Relaxed structures: Si0.9375Sn0.0625/Si0.59375Ge0.40625 on Si(001)

Each layer is strained to the substrate's lattice, and an alloy is one quasirandom cell.

A superlattice of the two layers (Ge18Si76Sn2), relaxed in r2SCAN:
96
Lattice="7.682 0 0 0 7.682 0 0 0 33.3696" pbc="T T T"
Si 3.84 0.011 0.735
Si 3.853 3.83 0.709
Si 7.668 3.844 0.697
Si 7.681 7.678 0.712
Si 1.92 3.848 2.032
Si 5.759 3.842 2.088
Si 1.918 7.673 2.09
Si 5.762 7.68 2.092
Si 1.928 1.952 3.404
Si 1.918 5.728 3.431
Si 5.752 1.921 3.454
Si 5.76 5.759 3.469
Si 0.022 1.944 4.762
Si 3.816 1.943 4.814
Si 0.018 5.734 4.818
Si 3.818 5.736 4.822
Si 0.11 0.029 6.083
Si 3.722 0 6.129
Si 0.002 3.805 6.195
Si 3.839 3.837 6.239
Si 1.892 0.028 7.577
Sn 5.778 0.025 7.595
Si 1.898 3.818 7.589
Si 5.785 3.806 7.598
Si 1.805 5.765 8.893
Si 1.915 1.925 9.01
Si 5.889 5.635 9.012
Si 5.759 2.036 9.128
Si 0.024 1.942 10.434
Si 3.813 1.95 10.442
Si 0.037 5.739 10.426
Sn 3.815 5.743 10.426
Si 0.005 0.004 11.788
Si 0.038 3.838 11.827
Si 3.842 0.12 11.887
Si 3.811 3.73 11.939
Si 1.905 0.026 13.206
Si 5.783 0.024 13.2
Si 5.789 3.821 13.201
Si 1.898 3.818 13.264
Si 5.761 5.762 14.55
Si 1.896 1.909 14.622
Si 5.791 1.923 14.593
Si 1.925 5.775 14.567
Si 3.851 1.936 15.944
Si 3.845 5.748 15.931
Si -0.001 5.769 15.916
Si 7.675 1.914 15.976
Si 3.842 3.847 17.32
Ge 0.002 3.855 17.343
Ge 3.849 7.678 17.348
Ge 7.677 7.669 17.361
Si 1.953 3.844 18.724
Si 5.732 3.867 18.716
Si 1.923 7.681 18.759
Si 5.761 7.656 18.77
Si 1.928 1.931 20.105
Ge 5.756 1.937 20.132
Si 5.771 5.744 20.119
Si 1.914 5.752 20.092
Si 3.804 1.928 21.518
Si 0.038 1.955 21.498
Si 0.015 5.725 21.467
Ge 3.829 5.756 21.518
Si 3.823 0.03 22.885
Si 0.041 3.849 22.881
Si 3.802 3.813 22.908
Ge 0.016 7.673 22.856
Ge 1.946 0.001 24.336
Ge 5.735 0.005 24.281
Si 1.917 3.84 24.307
Ge 5.766 3.836 24.252
Ge 5.785 1.93 25.735
Si 1.9 1.954 25.712
Si 1.953 5.727 25.705
Ge 5.725 5.751 25.728
Si 0.033 1.928 27.114
Ge 3.807 1.958 27.145
Si 3.803 5.725 27.139
Ge 0.036 5.756 27.107
Ge 0.022 0.029 28.54
Ge 3.819 7.652 28.547
Ge 0.013 3.814 28.554
Si 3.826 3.869 28.571
Si 5.743 3.86 29.925
Si 5.766 7.663 29.919
Si 1.916 0.005 29.983
Si 1.938 3.838 29.97
Si 1.928 1.923 31.347
Ge 5.752 1.915 31.319
Si 1.891 5.76 31.32
Si 5.79 5.767 31.29
Si 0.014 1.919 32.715
Si 3.825 1.914 32.732
Ge 3.85 5.769 32.687
Si 7.672 5.763 32.699
